Relaxed structures: Fm-3m Pt(111) on Pmn21 Cu3AsS4(010)

14 cells of Pt(111) on 2 of Cu3AsS4(010), with [2-31] along [100]; the film is strained by −0.4% and −4.2% in the plane and +3.2% along its normal. The learned potential PET-MAD placed the film on the substrate, for up to three pairs of terminations. DFT then relaxed up to 6 Å on each side of the interface, with the rest of the substrate held and the rest of the film rigid, and the same atoms of each slab alone.

The interface (As16Cu48Pt84S64), relaxed in r2SCAN+rVV10:
212
Lattice="0 7.3351 0 -12.2147 0 0 0 0 51.2" pbc="T T F"
S -11.546 1.859 6.89
S -5.438 1.859 6.89
S -11.544 5.47 6.892
S -5.437 5.47 6.892
Cu -9.489 1.772 7.607
Cu -3.382 1.772 7.607
Cu -9.488 5.554 7.608
Cu -3.381 5.554 7.608
S -8.39 3.664 7.866
S -2.282 3.664 7.866
As -6.136 3.664 7.973
As -0.029 3.664 7.973
Cu -12.137 7.332 8.1
Cu -6.029 7.332 8.1
S -8.333 7.331 8.206
S -2.226 7.331 8.206
Cu -9.183 3.666 10.041
Cu -3.075 3.666 10.041
S -11.462 3.672 10.093
S -5.355 3.672 10.093
S -11.416 7.334 10.271
As -9.173 7.333 10.285
S -5.309 7.334 10.271
As -3.065 7.333 10.285
Cu -6.151 1.872 11.21
Cu -0.043 1.872 11.21
Cu -6.153 5.469 11.216
Cu -0.045 5.469 11.216
S -8.408 1.86 11.277
S -2.3 1.86 11.277
S -8.411 5.471 11.278
S -2.304 5.471 11.278
S -11.461 1.839 13.342
S -5.354 1.839 13.342
S -11.461 5.497 13.342
S -5.354 5.497 13.342
Cu -9.205 1.821 13.402
Cu -3.098 1.821 13.402
Cu -9.205 5.515 13.402
Cu -3.098 5.515 13.402
As -12.213 3.668 14.412
S -8.344 3.668 14.385
As -6.106 3.668 14.412
S -2.236 3.668 14.385
S -8.382 0 14.494
Cu -6.113 0 14.487
S -2.275 0 14.494
Cu -0.006 0 14.487
S -11.436 3.668 16.502
Cu -9.167 3.668 16.509
S -5.329 3.668 16.502
Cu -3.06 3.668 16.509
S -11.397 0 16.61
As -9.159 0 16.584
S -5.29 0 16.61
As -3.052 0 16.584
Cu -6.151 1.847 17.594
Cu -0.044 1.847 17.594
Cu -6.151 5.488 17.594
Cu -0.044 5.488 17.594
S -8.408 1.829 17.653
S -2.3 1.829 17.653
S -8.408 5.506 17.653
S -2.3 5.506 17.653
S -11.461 1.839 19.725
S -5.354 1.839 19.725
S -11.461 5.497 19.725
S -5.354 5.497 19.725
Cu -9.205 1.821 19.784
Cu -3.098 1.821 19.784
Cu -9.205 5.515 19.784
Cu -3.098 5.515 19.784
As -12.213 3.668 20.795
S -8.344 3.668 20.768
As -6.106 3.668 20.795
S -2.236 3.668 20.768
S -8.382 0 20.876
Cu -6.113 0 20.87
S -2.275 0 20.876
Cu -0.006 0 20.87
S -11.436 3.668 22.885
Cu -9.167 3.668 22.892
S -5.329 3.668 22.885
Cu -3.06 3.668 22.892
S -11.397 0 22.993
As -9.159 0 22.966
S -5.29 0 22.993
As -3.052 0 22.966
S -8.408 1.829 24.036
Cu -6.151 1.847 23.977
S -2.3 1.829 24.036
Cu -0.044 1.847 23.977
S -8.408 5.506 24.036
Cu -6.151 5.488 23.977
S -2.3 5.506 24.036
Cu -0.044 5.488 23.977
S -5.312 1.778 26.091
S -11.484 1.884 26.108
S -5.299 5.395 26.061
S -11.487 5.608 26.094
Cu -3.019 1.706 26.206
Cu -9.254 1.979 26.151
Cu -9.228 5.595 26.153
Cu -3.035 5.552 26.226
S -8.41 0.131 27.136
As -0.029 3.746 27.116
S -8.314 3.766 27.135
Cu -6.144 7.252 27.075
As -6.032 3.589 27.211
S -2.268 3.621 27.206
Cu -0.144 0.067 27.253
S -2.365 7.306 27.45
Cu -9.166 3.482 29.163
S -11.355 4.023 29.163
S -5.493 6.821 29.213
As -9.065 7.089 29.247
S -11.269 0.323 29.257
Cu -3.023 3.534 29.378
S -5.27 3.399 29.45
As -3.425 0.06 29.955
Cu -0.044 5.888 30.11
Cu -6.019 1.416 30.193
S -8.249 1.698 30.201
S -2.202 5.431 30.281
Cu -11.397 2.231 30.473
Cu -6.123 5.212 30.612
S -1.613 2.201 30.881
S -8.775 4.761 31.08
Pt -3.91 0.065 32.439
Pt -8.268 1.601 32.5
Pt -1.291 0.559 32.595
Pt -10.899 1.061 32.637
Pt -5.61 2.13 32.632
Pt -3.056 2.689 32.601
Pt -0.43 3.233 32.611
Pt -10.069 3.667 32.607
Pt -2.183 5.343 32.564
Pt -9.138 6.403 32.621
Pt -6.482 6.882 32.594
Pt -7.322 4.189 32.706
Pt -4.749 4.774 32.693
Pt -11.758 5.84 32.664
Pt -9.404 0.55 34.913
Pt -6.795 1.087 34.925
Pt -11.146 2.69 34.938
Pt -2.424 6.854 34.924
Pt -12.029 0.054 35.001
Pt -4.162 1.626 34.965
Pt -1.546 2.135 35.008
Pt -8.536 3.17 34.971
Pt -5.921 3.716 34.991
Pt -3.297 4.233 34.968
Pt -0.685 4.758 34.962
Pt -10.276 5.29 35.013
Pt -7.649 5.81 35.008
Pt -5.034 6.363 34.97
Pt -7.923 0.047 37.276
Pt -5.308 0.568 37.281
Pt -2.691 1.083 37.294
Pt -0.069 1.615 37.303
Pt -9.669 2.128 37.269
Pt -7.046 2.654 37.282
Pt -4.429 3.186 37.304
Pt -1.82 3.715 37.295
Pt -11.417 4.223 37.302
Pt -8.793 4.748 37.308
Pt -6.173 5.282 37.316
Pt -3.558 5.814 37.267
Pt -0.943 6.329 37.289
Pt -10.535 6.856 37.302
Pt -3.833 0.023 39.604
Pt -1.215 0.547 39.604
Pt -10.812 1.071 39.604
Pt -8.195 1.595 39.604
Pt -5.578 2.119 39.604
Pt -2.96 2.643 39.604
Pt -0.343 3.167 39.604
Pt -9.94 3.691 39.604
Pt -7.322 4.215 39.604
Pt -4.705 4.739 39.604
Pt -2.088 5.263 39.604
Pt -11.685 5.787 39.604
Pt -9.067 6.311 39.604
Pt -6.45 6.834 39.604
Pt -11.978 0.028 41.93
Pt -9.361 0.552 41.93
Pt -6.743 1.075 41.93
Pt -4.126 1.599 41.93
Pt -1.509 2.123 41.93
Pt -11.106 2.647 41.93
Pt -8.488 3.171 41.93
Pt -5.871 3.695 41.93
Pt -3.253 4.219 41.93
Pt -0.636 4.743 41.93
Pt -10.233 5.267 41.93
Pt -7.616 5.791 41.93
Pt -4.998 6.315 41.93
Pt -2.381 6.839 41.93
Pt -7.912 0.042 44.3
Pt -5.295 0.566 44.3
Pt -2.677 1.09 44.3
Pt -0.06 1.614 44.3
Pt -9.657 2.138 44.3
Pt -7.04 2.662 44.3
Pt -4.422 3.186 44.3
Pt -1.805 3.71 44.3
Pt -11.402 4.234 44.3
Pt -8.785 4.758 44.3
Pt -6.167 5.281 44.3
Pt -3.55 5.805 44.3
Pt -0.932 6.329 44.3
Pt -10.53 6.853 44.3

The strained slab of Fm-3m Pt(111) alone (Pt84), relaxed in r2SCAN+rVV10:
84
Lattice="0 7.3351 0 -12.2147 0 0 0 0 25.6" pbc="T T F"
Pt -5.315 0.435 6.95
Pt -2.698 0.959 6.949
Pt -0.081 1.483 6.949
Pt -9.678 2.007 6.95
Pt -7.06 2.531 6.95
Pt -4.443 3.055 6.95
Pt -1.826 3.579 6.949
Pt -11.423 4.103 6.95
Pt -8.805 4.627 6.95
Pt -6.188 5.151 6.949
Pt -3.571 5.675 6.949
Pt -0.953 6.199 6.95
Pt -10.55 6.723 6.95
Pt -7.933 7.246 6.95
Pt -3.937 0.41 9.32
Pt -1.32 0.934 9.32
Pt -10.917 1.458 9.32
Pt -8.3 1.982 9.32
Pt -5.682 2.506 9.32
Pt -3.065 3.029 9.32
Pt -0.447 3.553 9.32
Pt -10.045 4.077 9.32
Pt -7.427 4.601 9.32
Pt -4.81 5.125 9.32
Pt -2.192 5.649 9.32
Pt -11.79 6.173 9.32
Pt -9.172 6.697 9.32
Pt -6.555 7.221 9.32
Pt -5.216 0.047 11.66
Pt -2.598 0.571 11.66
Pt -12.195 1.094 11.66
Pt -9.578 1.618 11.66
Pt -6.96 2.142 11.66
Pt -4.343 2.666 11.66
Pt -1.726 3.19 11.66
Pt -11.323 3.714 11.66
Pt -8.705 4.238 11.66
Pt -6.088 4.762 11.66
Pt -3.471 5.286 11.66
Pt -0.853 5.81 11.66
Pt -10.45 6.334 11.66
Pt -7.833 6.858 11.66
Pt -3.865 0.101 14.023
Pt -1.247 0.625 14.023
Pt -10.844 1.149 14.023
Pt -8.227 1.673 14.023
Pt -5.609 2.197 14.023
Pt -2.992 2.721 14.023
Pt -0.375 3.245 14.023
Pt -9.972 3.769 14.023
Pt -7.354 4.293 14.023
Pt -4.737 4.816 14.023
Pt -2.12 5.34 14.023
Pt -11.717 5.864 14.023
Pt -9.099 6.388 14.023
Pt -6.482 6.912 14.023
Pt -12.01 0.105 16.349
Pt -9.393 0.629 16.349
Pt -6.775 1.153 16.349
Pt -4.158 1.677 16.349
Pt -1.54 2.201 16.349
Pt -11.138 2.725 16.349
Pt -8.52 3.249 16.349
Pt -5.903 3.773 16.349
Pt -3.285 4.297 16.349
Pt -0.668 4.821 16.349
Pt -10.265 5.345 16.349
Pt -7.648 5.869 16.349
Pt -5.03 6.393 16.349
Pt -2.413 6.917 16.349
Pt -7.944 0.12 18.719
Pt -5.327 0.644 18.719
Pt -2.709 1.168 18.719
Pt -0.092 1.692 18.719
Pt -9.689 2.216 18.719
Pt -7.072 2.74 18.719
Pt -4.454 3.264 18.719
Pt -1.837 3.787 18.719
Pt -11.434 4.311 18.719
Pt -8.817 4.835 18.719
Pt -6.199 5.359 18.719
Pt -3.582 5.883 18.719
Pt -0.964 6.407 18.719
Pt -10.562 6.931 18.719
